Relaxed structures from a DFT study of Ge on Sc's site in ScAl7N8 (Cm)

They can include metastable forms and reference structures, such as a clean host or a free molecule. Learned potentials proposed many of the starting structures, and made any amorphous part.

A periodic cell (Al28GeN32Sc3, charge +1), relaxed in r2SCAN:
64
Lattice="-5.0116 6.3218 5.4805 5.0116 6.3218 -5.4805 -5.0257 6.3218 -5.484" pbc="T T T"
Al 0.034 11.079 -8.225
N -0.627 9.516 -7.452
Al -2.512 9.495 -7.334
Al -2.454 12.643 -7.304
N -0.532 12.642 -7.295
Al -2.511 15.791 -7.336
Ge -4.979 6.323 -5.482
N -3.089 6.32 -5.482
Al 0.021 6.321 -5.465
N 1.941 6.321 -5.466
Al -4.975 9.466 -5.482
N -3.031 9.485 -5.471
Sc -0.025 9.495 -5.487
N 2.063 9.467 -5.476
N -2.97 12.644 -5.482
Al -4.975 15.82 -5.481
N -3.032 15.802 -5.473
N -5.561 7.855 -4.581
Al 2.536 7.888 -4.559
N -5.559 17.433 -4.582
N -0.617 7.802 -4.514
Al -2.489 7.901 -4.535
N -5.599 10.927 -4.496
Al -2.474 11.087 -4.531
N -0.586 11.169 -4.452
Al -2.473 14.202 -4.53
N -5.599 14.359 -4.497
N -3.079 4.73 -2.73
Al 0.03 4.765 -2.748
N 1.948 4.76 -2.746
Al -4.978 7.885 -2.743
N -3.08 7.914 -2.729
Al 0.029 7.879 -2.749
N 1.947 7.883 -2.746
Al -4.985 11.036 -2.734
N -3.068 11.06 -2.712
Al 0.044 11.07 -2.703
N -3.068 14.225 -2.712
Al -4.985 14.252 -2.734
N -5.637 9.45 -1.972
N -0.617 6.322 -1.939
Al -2.44 3.161 -1.824
N -0.521 3.166 -1.828
Al -2.501 6.322 -1.841
Al -2.439 9.482 -1.822
N -0.52 9.477 -1.827
Al -7.475 12.644 -1.846
N -5.566 12.644 -1.825
Al -2.518 12.643 -1.806
N -0.572 12.642 -1.766
Al -4.974 6.322 0.043
N -3.015 6.321 0.021
Sc -0.024 6.321 0.012
Sc -5.037 9.469 -0.007
N -2.949 9.497 0.006
Al -2.46 4.714 0.946
Al -2.46 7.927 0.947
Al -7.499 11.062 0.945
Al -2.474 11.077 0.921
N -5.597 7.795 1.03
N -5.627 11.163 0.967
N -3.07 4.751 2.764
Al -4.968 7.894 2.779
N -3.07 7.893 2.763

A periodic cell (Al28GeN32Sc3, charge -1), relaxed in r2SCAN:
64
Lattice="-5.0116 6.3218 5.4805 5.0116 6.3218 -5.4805 -5.0257 6.3218 -5.484" pbc="T T T"
Al -0.004 11.074 -8.247
N -0.64 9.498 -7.444
Al -2.52 9.473 -7.311
Al -2.446 12.645 -7.274
N -0.528 12.644 -7.274
Ge -4.953 6.312 -5.475
N 1.805 6.323 -5.456
Sc -0.002 9.531 -5.485
N 2.057 9.49 -5.479
N -2.975 12.645 -5.455
Al -0.228 6.325 -5.447
Al -5.011 9.407 -5.445
N -3.042 9.46 -5.449
Sc -5.054 12.644 -5.447
N -3.042 15.831 -5.45
Al -5.012 15.88 -5.443
N -5.698 7.889 -4.526
Al -2.384 7.887 -4.532
Al 2.448 7.869 -4.547
N -5.608 10.917 -4.514
Al -2.476 11.072 -4.518
Al -2.475 14.219 -4.518
N -5.609 14.37 -4.514
N -5.71 17.39 -4.521
N -0.486 7.937 -4.413
N -0.594 11.181 -4.448
Al -5.013 7.891 -2.767
Al -4.971 11.021 -2.764
Al -4.971 14.267 -2.764
N -3.091 4.74 -2.74
Al 0.056 4.736 -2.676
N 1.948 4.759 -2.677
N -3.09 7.906 -2.74
Al 0.058 7.91 -2.676
N 1.951 7.886 -2.679
N -3.076 11.026 -2.719
Al 0.003 11.11 -2.672
N -3.076 14.264 -2.72
N -5.651 9.467 -1.966
N -5.461 12.644 -1.983
N -0.625 6.324 -1.914
N -0.53 3.145 -1.788
Al -2.442 3.172 -1.819
Al -2.513 6.323 -1.843
Al -7.531 9.495 -1.832
Al -2.443 9.474 -1.818
N -0.529 9.501 -1.787
Al -7.382 12.646 -1.839
Al -2.614 12.645 -1.783
N -0.721 12.645 -1.822
N -3.02 6.322 0.029
Sc -5.019 9.439 -0.005
N -2.961 9.475 0.001
N -7.214 12.65 -0.016
Al -4.978 6.323 0.056
Al -7.4 11.088 0.946
Al -2.571 11.097 0.935
Al -2.464 4.713 0.96
N -5.605 7.787 1.033
Al -2.465 7.932 0.959
N -5.5 11.035 1.067
N -3.088 4.769 2.772
Al -5.009 7.859 2.808
N -3.089 7.878 2.772

A periodic cell (Al28GeN32Sc3, atomic moments summing to 0.7 μB), relaxed in r2SCAN:
64
Lattice="-5.0116 6.3218 5.4805 5.0116 6.3218 -5.4805 -5.0257 6.3218 -5.484" pbc="T T T"
Al 0.026 11.07 -8.211
N -0.634 9.505 -7.426
Al -2.516 9.487 -7.315
Al -2.447 12.645 -7.29
N -0.528 12.645 -7.28
N -2.913 6.322 -5.451
N 1.932 6.323 -5.458
Al -4.985 9.45 -5.455
N -3.034 9.481 -5.453
Sc -0.008 9.49 -5.477
N 2.071 9.471 -5.464
Sc -5.038 12.645 -5.461
N -2.961 12.645 -5.468
Al -4.985 15.84 -5.455
N -3.034 15.807 -5.453
Al 0.002 6.323 -5.444
N -0.585 7.819 -4.478
N -5.592 7.902 -4.519
Al -2.46 7.901 -4.514
Al 2.54 7.888 -4.536
N -5.601 10.939 -4.49
Al -2.47 11.081 -4.521
N -0.585 11.161 -4.469
Al -2.469 14.207 -4.52
N -5.6 14.35 -4.49
N -5.589 17.392 -4.523
N -3.079 4.728 -2.709
Al 0.036 4.76 -2.72
N 1.946 4.761 -2.716
Al -4.985 7.898 -2.73
N -3.079 7.918 -2.709
Al 0.035 7.885 -2.72
N 1.945 7.885 -2.715
Al -4.992 11.036 -2.728
N -3.086 11.046 -2.711
Al 0.029 11.082 -2.706
N -3.086 14.243 -2.711
Al -4.992 14.254 -2.728
N -0.62 6.322 -1.921
N -5.645 9.464 -1.944
N -0.653 12.643 -1.893
Al -2.438 3.159 -1.809
N -0.522 3.163 -1.81
Al -2.504 6.323 -1.829
Al -7.527 9.48 -1.835
Al -2.438 9.486 -1.809
N -0.521 9.483 -1.81
Al -7.46 12.644 -1.816
N -5.547 12.645 -1.825
Al -2.542 12.644 -1.817
Al -4.977 6.323 0.05
N -3.018 6.323 0.033
Sc -5.018 9.477 0.005
N -2.939 9.496 0.017
Ge -9.962 12.648 -0.031
Al -2.47 11.08 0.943
Al -2.459 4.717 0.96
N -5.596 7.806 1.013
Al -2.459 7.929 0.96
Al -7.471 11.066 0.966
N -5.596 11.148 1.002
N -3.073 4.757 2.772
Al -4.982 7.884 2.776
N -3.073 7.888 2.772

A periodic cell (Al56GeN64Sc7, charge +1), relaxed in r2SCAN:
128
Lattice="-10.0372 -6.3218 -0.0035 10.0372 -6.3218 0.0035 0.0141 -6.3218 10.9645" pbc="T T T"
Sc -5.022 -9.48 0
N -2.937 -9.498 0.005
Al 0.041 -9.501 0.003
N 1.978 -9.493 0.015
Ge -9.994 -6.321 0.003
N -8.101 -6.323 0
Al -4.96 -6.322 0.027
N -3.015 -6.322 0.021
Sc -0.021 -6.322 0.003
N 2.052 -6.322 0
Al 5.013 -6.322 0.027
N 6.954 -6.322 0.02
Sc -5.022 -3.164 0
N 1.978 -3.151 0.015
N -2.938 -3.146 0.005
Al 0.041 -3.143 0.003
Al -2.486 -11.08 0.926
N -0.543 -11.107 0.906
Al -7.497 -7.9 0.949
Al -2.456 -7.927 0.948
Al 2.542 -7.889 0.947
Al 7.551 -7.885 0.929
Al 2.542 -4.755 0.948
Al -2.457 -4.716 0.947
N -0.543 -1.536 0.906
Al 2.54 -11.066 0.952
N -0.574 -8.036 0.982
N -5.624 -7.792 0.975
N 4.423 -7.816 0.987
N -5.625 -4.852 0.974
N 4.423 -4.827 0.987
N -0.574 -4.609 0.983
N -3.069 -11.083 2.739
Al 0.04 -11.073 2.741
Al -9.997 -7.893 2.738
N -8.101 -7.914 2.747
Al -4.993 -7.88 2.742
N -3.082 -7.888 2.749
Al 0.037 -7.928 2.744
Al 5.049 -7.884 2.744
N 6.969 -7.884 2.743
Al -4.993 -4.763 2.741
N -3.083 -4.756 2.748
Al 5.049 -4.759 2.744
Al 0.037 -4.715 2.744
N 1.937 -11.052 2.751
N 1.94 -7.918 2.759
N 1.94 -4.726 2.76
N -0.627 -9.509 3.509
N -5.645 -6.322 3.542
N 4.4 -6.322 3.544
N -0.627 -3.135 3.509
Al 2.514 -12.644 3.645
Al -2.514 -9.486 3.628
Al 7.523 -9.481 3.631
Al 2.515 -6.322 3.64
Al -2.439 -12.644 3.657
N -0.52 -12.644 3.657
Al -7.454 -9.485 3.657
N -5.535 -9.481 3.659
Al 2.583 -9.481 3.66
N 4.503 -9.484 3.662
Al -2.438 -6.322 3.653
N -0.516 -6.321 3.662
N -2.944 -12.644 5.479
Al 0.045 -12.644 5.511
N 1.997 -12.644 5.497
Sc 5.02 -12.644 5.481
N -7.979 -9.485 5.477
Al -4.971 -9.482 5.51
N -3.011 -9.476 5.493
Sc -0.016 -9.473 5.474
N 2.058 -9.481 5.48
Al 5.066 -9.483 5.513
N 7.026 -9.489 5.496
N -2.944 -6.322 5.478
Al 0.044 -6.321 5.521
N 1.994 -6.322 5.499
Sc 5.018 -6.322 5.483
Sc -0.016 -3.17 5.474
Al -2.46 -14.211 6.425
Al 2.56 -14.241 6.427
Al -2.46 -11.076 6.426
Al 7.578 -11.086 6.437
Al -7.478 -11.047 6.422
Al 2.56 -11.045 6.426
Al -2.459 -7.88 6.433
Al 2.559 -7.918 6.426
N -0.573 -14.136 6.466
N -0.573 -11.151 6.466
N -5.595 -10.967 6.472
N 4.447 -10.968 6.473
N -5.59 -7.997 6.47
N 4.442 -7.997 6.475
N -0.573 -7.793 6.511
N -0.573 -4.85 6.512
Al -4.981 -14.243 8.231
N -3.07 -14.238 8.242
Al 0.046 -14.205 8.226
N 1.951 -14.215 8.239
N -8.087 -11.081 8.244
N -3.07 -11.05 8.242
Al 0.046 -11.082 8.226
N 1.951 -11.073 8.239
Al -4.981 -11.043 8.232
Al 5.061 -11.05 8.234
Al -4.976 -7.915 8.23
N -3.055 -7.904 8.249
N 1.95 -7.885 8.248
Al -9.984 -11.07 8.256
N 6.982 -11.062 8.253
Al 0.053 -7.895 8.259
N -0.61 -12.644 9.028
N -5.627 -9.479 9.032
N 4.41 -9.486 9.036
Al -2.428 -15.805 9.139
N -0.511 -15.805 9.144
Al 2.529 -15.801 9.123
Al -7.455 -12.644 9.126
Al -2.492 -12.644 9.123
Al 2.582 -12.644 9.138
N 4.498 -12.643 9.143
Al -2.428 -9.482 9.139
N -0.511 -9.482 9.144
Al 2.529 -9.487 9.123
N -5.547 -12.643 9.162
Al 7.52 -12.644 9.165
N -0.564 -6.322 9.198

A periodic cell (Al56GeN64Sc7, charge -1), relaxed in r2SCAN:
128
Lattice="-10.0372 -6.3218 -0.0035 10.0372 -6.3218 0.0035 0.0141 -6.3218 10.9645" pbc="T T T"
Al 0.017 -9.539 0.027
N 1.976 -9.508 0.02
Al -5.222 -6.321 0.022
N -3.028 -6.322 0.019
Sc -0.065 -6.322 0.007
N 2.026 -6.322 0.002
Al 4.986 -6.322 0.04
N 6.899 -6.322 0.021
Al 0.016 -3.107 0.028
N 1.975 -3.137 0.02
Al -2.497 -11.088 0.929
N -0.631 -11.074 0.942
Al 2.657 -11.077 0.938
Al -7.382 -7.887 0.933
Al -2.498 -7.917 0.937
Al 2.519 -7.899 0.944
Al 7.538 -7.878 0.933
Al -2.499 -4.727 0.938
Al 2.519 -4.744 0.944
N -0.635 -1.573 0.945
N -0.59 -8.035 0.986
N -5.471 -7.922 1.042
N 4.396 -7.805 1.003
N 4.395 -4.838 1.002
N -5.47 -4.72 1.043
N -0.59 -4.61 0.988
Al 0.042 -11.079 2.705
N 1.954 -11.058 2.73
Al -9.997 -7.889 2.702
N -8.084 -7.908 2.726
Al 0.026 -7.935 2.741
Al 0.026 -4.71 2.743
N -3.093 -11.083 2.754
Al -4.934 -7.902 2.777
N -3.035 -7.891 2.784
N 1.933 -7.922 2.763
Al 5.033 -7.886 2.754
N 6.943 -7.883 2.758
N -3.035 -4.754 2.785
Al 5.034 -4.758 2.753
Al -4.934 -4.742 2.778
N 1.932 -4.723 2.763
N -0.608 -9.517 3.525
N -5.62 -6.322 3.541
N -0.609 -3.128 3.526
Al 2.531 -12.644 3.622
Al -2.491 -9.498 3.634
Al 7.546 -9.469 3.638
Al 2.501 -6.322 3.643
N 4.384 -6.321 3.556
Al -2.438 -12.644 3.652
N -0.518 -12.644 3.655
Al -7.456 -9.474 3.651
N -5.536 -9.485 3.68
Al 2.581 -9.491 3.655
N 4.5 -9.48 3.684
Al -2.413 -6.322 3.673
N -0.5 -6.323 3.671
N -2.937 -12.644 5.48
Al 0.052 -12.644 5.497
N 2.003 -12.644 5.486
Sc 5.019 -12.643 5.484
N -7.978 -9.482 5.476
Al -4.969 -9.479 5.506
N -3.006 -9.48 5.497
Sc -0.009 -9.472 5.478
N 2.059 -9.483 5.48
Al 5.068 -9.486 5.51
N 7.031 -9.485 5.501
N -2.942 -6.322 5.493
Al 0.049 -6.322 5.528
N 1.997 -6.322 5.504
Sc 5.021 -6.322 5.488
Sc -0.009 -3.173 5.479
Al -2.441 -14.209 6.425
Al 2.552 -14.241 6.426
Al -2.441 -11.078 6.425
Al 7.579 -11.083 6.448
Al -7.476 -11.046 6.429
N -5.592 -10.956 6.45
Al 2.552 -11.046 6.426
Al -2.458 -7.883 6.444
Al 2.561 -7.92 6.433
N -0.558 -14.132 6.461
N -0.558 -11.155 6.461
N 4.437 -10.97 6.469
N -5.6 -7.995 6.464
N 4.445 -8.01 6.453
N -0.573 -7.798 6.503
N -0.573 -4.846 6.503
N -3.039 -14.26 8.226
Al 0.032 -14.21 8.235
N 1.941 -14.218 8.239
N -8.092 -11.097 8.24
Al 0.032 -11.077 8.235
N 1.941 -11.07 8.239
N 6.941 -11.051 8.246
Al -4.943 -11.033 8.198
N -3.039 -11.028 8.226
Al 5.034 -11.042 8.232
Al -5.003 -7.924 8.228
N -3.096 -7.915 8.242
N 1.946 -7.869 8.244
Al 5.094 -7.933 8.201
Al 0.037 -7.856 8.277
Al 0.037 -4.79 8.277
N -5.422 -12.644 9.007
N -0.629 -12.644 9.021
N -5.648 -9.495 9.01
N 4.39 -9.471 9.015
Al -2.42 -15.817 9.138
N -0.508 -15.817 9.143
Al 2.51 -15.823 9.128
Al -7.354 -12.644 9.125
Al -2.537 -12.644 9.137
Al 2.557 -12.644 9.143
N 4.472 -12.644 9.144
Al -2.42 -9.471 9.138
N -0.508 -9.472 9.144
Al 2.509 -9.465 9.129
N -0.695 -6.323 9.12
Al 7.476 -12.644 9.16
Sc 5.056 -15.763 10.948
Ge -9.893 -12.649 10.938
N -7.183 -12.642 10.948
Sc 5.056 -9.523 10.948
N -2.92 -15.828 10.957
N -2.921 -9.46 10.956

A periodic cell (Al28GeN32Sc3, charge +1), relaxed in HSE06:
64
Lattice="-5.0116 6.3218 5.4805 5.0116 6.3218 -5.4805 -5.0257 6.3218 -5.484" pbc="T T T"
Al 0.026 11.076 -8.222
N -0.625 9.512 -7.44
Al -2.514 9.493 -7.34
Al -2.454 12.643 -7.31
N -0.531 12.645 -7.295
Al -2.516 15.794 -7.338
N -3.095 6.324 -5.48
Al 0.026 6.321 -5.461
N 1.948 6.321 -5.469
Al -4.974 9.47 -5.48
N -3.029 9.483 -5.474
Sc -0.021 9.495 -5.485
N 2.059 9.464 -5.475
N -2.973 12.641 -5.486
Al -4.974 15.818 -5.482
N -3.028 15.803 -5.471
N -5.55 7.845 -4.59
Al 2.542 7.886 -4.558
N -5.553 17.438 -4.588
N -0.61 7.808 -4.519
Al -2.485 7.903 -4.532
N -5.597 10.937 -4.501
Al -2.474 11.086 -4.53
N -0.582 11.164 -4.457
Al -2.475 14.198 -4.531
N -5.597 14.352 -4.501
N -3.086 4.73 -2.729
Al 0.024 4.766 -2.75
N 1.944 4.758 -2.746
Al -4.984 7.891 -2.743
N -3.085 7.91 -2.729
Al 0.025 7.876 -2.747
N 1.945 7.885 -2.747
Al -4.99 11.034 -2.734
N -3.071 11.063 -2.713
Al 0.037 11.069 -2.703
N -3.07 14.227 -2.713
Al -4.989 14.25 -2.734
N -5.639 9.452 -1.959
N -0.614 6.321 -1.927
Al -2.441 3.162 -1.824
N -0.522 3.167 -1.824
Al -2.501 6.32 -1.842
Al -2.442 9.482 -1.828
N -0.523 9.476 -1.826
Al -7.473 12.643 -1.844
N -5.565 12.642 -1.819
Al -2.517 12.644 -1.809
N -0.564 12.645 -1.756
Al -4.972 6.321 0.043
N -3.01 6.323 0.023
Sc -0.018 6.323 0.012
Sc -5.032 9.47 -0.004
N -2.952 9.501 0.002
Ge -9.985 12.64 -0.002
Al -2.461 4.711 0.948
Al -2.461 7.933 0.948
Al -7.499 11.065 0.948
Al -2.472 11.077 0.923
N -5.595 7.8 1.021
N -5.624 11.157 0.96
N -3.075 4.755 2.763
Al -4.974 7.897 2.775
N -3.074 7.888 2.764

A periodic cell (Al28GeN32Sc3, charge -1), relaxed in HSE06:
64
Lattice="-5.0116 6.3218 5.4805 5.0116 6.3218 -5.4805 -5.0257 6.3218 -5.484" pbc="T T T"
Al -0.006 11.077 -8.25
N -0.637 9.502 -7.437
Al -2.521 9.472 -7.312
Al -2.448 12.644 -7.273
N -0.53 12.645 -7.273
Ge -4.946 6.315 -5.476
N 1.817 6.323 -5.454
Sc -0.004 9.533 -5.485
N 2.048 9.492 -5.481
N -2.982 12.645 -5.453
N -3.039 15.831 -5.45
Al -0.215 6.324 -5.443
Al -5.011 9.405 -5.445
N -3.04 9.46 -5.45
Sc -5.054 12.645 -5.446
Al -5.011 15.884 -5.444
N -5.7 7.878 -4.535
Al -2.384 7.882 -4.534
Al 2.444 7.872 -4.545
N -5.605 10.921 -4.519
Al -2.476 11.072 -4.518
Al -2.476 14.218 -4.518
N -5.606 14.367 -4.518
N -5.709 17.406 -4.53
N -0.483 7.941 -4.415
N -0.59 11.177 -4.449
Al -5.016 7.89 -2.771
Al -4.974 11.019 -2.765
Al -4.975 14.27 -2.764
N -3.092 4.741 -2.743
Al 0.051 4.738 -2.676
N 1.945 4.759 -2.676
N -3.091 7.905 -2.742
Al 0.053 7.909 -2.675
N 1.947 7.887 -2.678
N -3.077 11.026 -2.72
Al 0.002 11.112 -2.669
N -3.078 14.264 -2.72
N -5.648 9.465 -1.958
N -5.461 12.644 -1.983
N -0.625 6.323 -1.903
N -0.531 3.143 -1.788
Al -2.445 3.173 -1.821
Al -2.516 6.323 -1.846
Al -7.532 9.495 -1.832
Al -2.445 9.473 -1.82
N -0.531 9.503 -1.786
Al -7.382 12.645 -1.836
Al -2.617 12.645 -1.784
N -0.723 12.645 -1.805
N -3.018 6.323 0.028
Sc -5.019 9.435 -0.005
N -2.968 9.475 0
N -7.188 12.649 -0.016
Al -4.978 6.323 0.057
Al -7.399 11.091 0.944
Al -2.573 11.094 0.937
Al -2.464 4.712 0.96
N -5.603 7.79 1.031
Al -2.466 7.933 0.96
N -5.497 11.029 1.063
N -3.088 4.768 2.771
Al -5.011 7.856 2.811
N -3.089 7.877 2.772

A periodic cell (Al28GeN32Sc3, net moment 1 μB), relaxed in HSE06:
64
Lattice="-5.0116 6.3218 5.4805 5.0116 6.3218 -5.4805 -5.0257 6.3218 -5.484" pbc="T T T"
Al 0.029 11.109 -8.253
N -0.622 9.531 -7.467
Al -2.509 9.491 -7.335
Al -2.45 12.644 -7.281
N -0.53 12.645 -7.258
Al -2.513 15.794 -7.303
Ge -4.913 6.512 -5.57
Al 0.012 6.315 -5.45
N 1.926 6.331 -5.459
Al -4.967 9.383 -5.479
N -2.998 9.484 -5.46
Sc -0.044 9.492 -5.5
N 2.029 9.469 -5.464
Sc -5.047 12.632 -5.455
N -2.974 12.64 -5.46
Al -4.976 15.865 -5.47
N -3.028 15.795 -5.446
N -5.516 17.528 -4.623
N -0.597 7.809 -4.498
Al -2.474 7.884 -4.53
Al 2.501 7.894 -4.517
N -5.593 10.911 -4.502
Al -2.472 11.079 -4.517
N -0.578 11.148 -4.465
Al -2.461 14.197 -4.508
N -5.584 14.365 -4.507
N -5.651 7.892 -4.447
N -3.085 4.732 -2.715
Al 0.033 4.765 -2.731
N 1.959 4.766 -2.738
Al -4.998 7.898 -2.694
N -3.086 7.909 -2.717
Al 0.019 7.875 -2.724
N 1.923 7.884 -2.699
Al -5.001 11.021 -2.73
N -3.095 11.04 -2.712
Al 0.031 11.047 -2.709
N -3.076 14.228 -2.701
Al -4.986 14.26 -2.74
N -0.618 6.318 -1.912
N -5.637 9.465 -1.899
Al -2.45 3.166 -1.809
N -0.545 3.188 -1.822
Al -2.504 6.317 -1.829
Al -2.441 9.482 -1.815
N -0.528 9.467 -1.818
Al -7.457 12.642 -1.826
N -5.551 12.647 -1.827
Al -2.544 12.625 -1.807
N -0.645 12.563 -1.828
N -3.007 6.321 0.035
Sc -5.007 9.464 0.043
N -2.926 9.511 0.021
N -8.006 12.603 0.021
Al -4.971 6.323 0.073
Al -2.428 11.111 0.919
Al -2.456 4.701 0.958
Al -2.444 7.932 0.953
Al -7.485 11.051 0.966
N -5.603 11.146 0.988
N -5.581 7.797 1.065
N -3.071 4.747 2.777
N -3.047 7.886 2.759
Al -4.962 7.865 2.866

A periodic cell (Al28GeN32Sc3, charge +1), relaxed in DD-RSH-CAM:
64
Lattice="-5.0116 6.3218 5.4805 5.0116 6.3218 -5.4805 -5.0257 6.3218 -5.484" pbc="T T T"
Al 0.026 11.076 -8.223
N -0.625 9.513 -7.441
Al -2.514 9.494 -7.342
Al -2.452 12.643 -7.31
N -0.53 12.645 -7.294
Al -2.516 15.793 -7.34
Ge -4.977 6.318 -5.482
N -3.1 6.324 -5.48
Al 0.022 6.321 -5.459
N 1.945 6.321 -5.469
Al -4.974 9.468 -5.48
N -3.027 9.484 -5.474
Sc -0.02 9.495 -5.484
N 2.061 9.463 -5.475
N -2.97 12.641 -5.485
Al -4.973 15.819 -5.482
N -3.026 15.802 -5.471
N -5.55 7.844 -4.591
Al 2.543 7.884 -4.558
N -5.553 17.439 -4.588
N -0.613 7.808 -4.519
Al -2.487 7.902 -4.531
N -5.596 10.936 -4.502
Al -2.471 11.087 -4.528
N -0.581 11.164 -4.455
Al -2.472 14.196 -4.529
N -5.596 14.353 -4.502
Al 0.023 4.768 -2.752
N -3.088 4.73 -2.729
N 1.943 4.759 -2.747
Al -4.984 7.89 -2.744
N -3.086 7.911 -2.729
Al 0.024 7.874 -2.749
N 1.944 7.884 -2.748
Al -4.991 11.032 -2.735
N -3.072 11.063 -2.712
Al 0.038 11.069 -2.701
N -3.071 14.226 -2.712
Al -4.991 14.252 -2.736
N -5.639 9.45 -1.959
N -0.615 6.321 -1.929
Al -2.439 3.162 -1.824
N -0.522 3.167 -1.825
Al -2.501 6.32 -1.843
Al -2.44 9.482 -1.828
N -0.524 9.475 -1.826
Al -7.475 12.643 -1.844
N -5.568 12.642 -1.82
Al -2.517 12.644 -1.808
N -0.564 12.645 -1.755
Al -4.972 6.321 0.047
N -3.008 6.323 0.024
Sc -0.015 6.323 0.01
Sc -5.031 9.471 -0.003
N -2.95 9.502 0.002
Al -2.458 4.71 0.948
Al -2.458 7.935 0.948
Al -7.501 11.066 0.949
Al -2.471 11.079 0.923
N -5.594 7.8 1.023
N -5.628 11.157 0.96
N -3.075 4.754 2.762
Al -4.973 7.897 2.776
N -3.075 7.889 2.763

A periodic cell (Al28GeN32Sc3, charge -1), relaxed in DD-RSH-CAM:
64
Lattice="-5.0116 6.3218 5.4805 5.0116 6.3218 -5.4805 -5.0257 6.3218 -5.484" pbc="T T T"
Al -0.005 11.077 -8.251
N -0.636 9.503 -7.437
Al -2.519 9.473 -7.313
Al -2.448 12.645 -7.273
N -0.531 12.645 -7.274
Ge -4.969 6.316 -5.476
N 1.819 6.323 -5.454
Sc -0.005 9.533 -5.483
N 2.047 9.491 -5.48
N -2.98 12.645 -5.453
N -3.037 15.83 -5.45
Al -0.22 6.324 -5.439
Al -5.011 9.406 -5.445
N -3.037 9.46 -5.449
Sc -5.052 12.645 -5.446
Al -5.012 15.884 -5.444
N -5.702 7.877 -4.535
Al -2.382 7.878 -4.536
Al 2.444 7.873 -4.545
N -5.605 10.92 -4.519
Al -2.474 11.073 -4.516
Al -2.475 14.217 -4.516
N -5.606 14.369 -4.518
N -5.71 17.408 -4.531
N -0.485 7.94 -4.413
N -0.59 11.178 -4.447
Al -5.015 7.89 -2.772
Al -4.975 11.018 -2.766
Al -4.976 14.271 -2.766
N -3.091 4.742 -2.743
Al 0.051 4.738 -2.678
N 1.944 4.759 -2.676
N -3.09 7.905 -2.742
Al 0.052 7.908 -2.677
N 1.946 7.887 -2.678
N -3.079 11.026 -2.72
Al 0.003 11.112 -2.668
N -3.079 14.263 -2.72
N -5.647 9.464 -1.959
N -5.461 12.644 -1.986
N -0.624 6.323 -1.904
N -0.532 3.142 -1.787
Al -2.444 3.172 -1.821
Al -2.514 6.323 -1.847
Al -7.53 9.494 -1.833
Al -2.445 9.474 -1.82
N -0.532 9.503 -1.786
Al -7.379 12.645 -1.833
Al -2.618 12.645 -1.785
N -0.725 12.645 -1.804
N -3.018 6.323 0.028
Sc -5.02 9.436 -0.003
N -2.968 9.475 0
N -7.18 12.648 -0.018
Al -4.98 6.323 0.06
Al -7.397 11.095 0.942
Al -2.572 11.093 0.937
Al -2.462 4.711 0.959
N -5.602 7.79 1.033
Al -2.464 7.935 0.959
N -5.498 11.03 1.066
N -3.086 4.766 2.771
Al -5.009 7.855 2.812
N -3.087 7.879 2.771

A periodic cell (Al28GeN32Sc3, net moment 1 μB), relaxed in DD-RSH-CAM:
64
Lattice="-5.0116 6.3218 5.4805 5.0116 6.3218 -5.4805 -5.0257 6.3218 -5.484" pbc="T T T"
Al 0.028 11.106 -8.26
N -0.624 9.529 -7.477
Al -2.511 9.49 -7.348
Al -2.451 12.643 -7.297
N -0.532 12.644 -7.268
Al -2.514 15.793 -7.319
Ge -4.924 6.491 -5.576
Al 0.007 6.314 -5.462
N 1.92 6.329 -5.472
Al -4.966 9.383 -5.499
N -2.997 9.485 -5.473
Sc -0.042 9.491 -5.511
N 2.033 9.463 -5.477
N -2.972 12.638 -5.474
N -3.028 15.792 -5.461
Al -4.975 15.86 -5.484
N -5.522 17.516 -4.629
N -0.6 7.808 -4.512
N -5.641 7.878 -4.473
Al -2.476 7.886 -4.54
Al 2.507 7.888 -4.535
N -5.593 10.909 -4.516
Al -2.469 11.079 -4.529
N -0.578 11.147 -4.472
Al -2.461 14.194 -4.52
N -5.586 14.361 -4.521
N 1.954 4.765 -2.75
Al -4.991 14.261 -2.754
N -3.088 4.733 -2.726
Al 0.028 4.767 -2.749
Al -4.999 7.893 -2.712
N -3.089 7.91 -2.728
Al 0.019 7.873 -2.74
N 1.924 7.884 -2.717
Al -5.002 11.017 -2.745
N -3.096 11.041 -2.724
Al 0.03 11.05 -2.717
N -3.081 14.226 -2.715
N -0.62 6.319 -1.928
N -5.639 9.459 -1.919
Al -2.451 3.164 -1.824
N -0.549 3.192 -1.838
Al -2.505 6.318 -1.842
Al -2.44 9.482 -1.827
N -0.528 9.466 -1.832
Al -7.464 12.641 -1.838
N -5.557 12.644 -1.84
Al -2.546 12.626 -1.819
N -0.648 12.568 -1.836
N -3.005 6.32 0.024
Sc -0.019 6.309 0.013
Sc -5.011 9.464 0.028
N -2.93 9.511 0.007
N -8.011 12.607 0.014
Al -4.971 6.32 0.066
Al -2.454 4.697 0.943
Al -2.445 7.934 0.941
Al -2.435 11.11 0.907
Al -7.492 11.052 0.954
N -5.611 11.147 0.972
N -5.582 7.797 1.051
N -3.047 7.886 2.745
N -3.072 4.746 2.762
Al -4.962 7.87 2.855
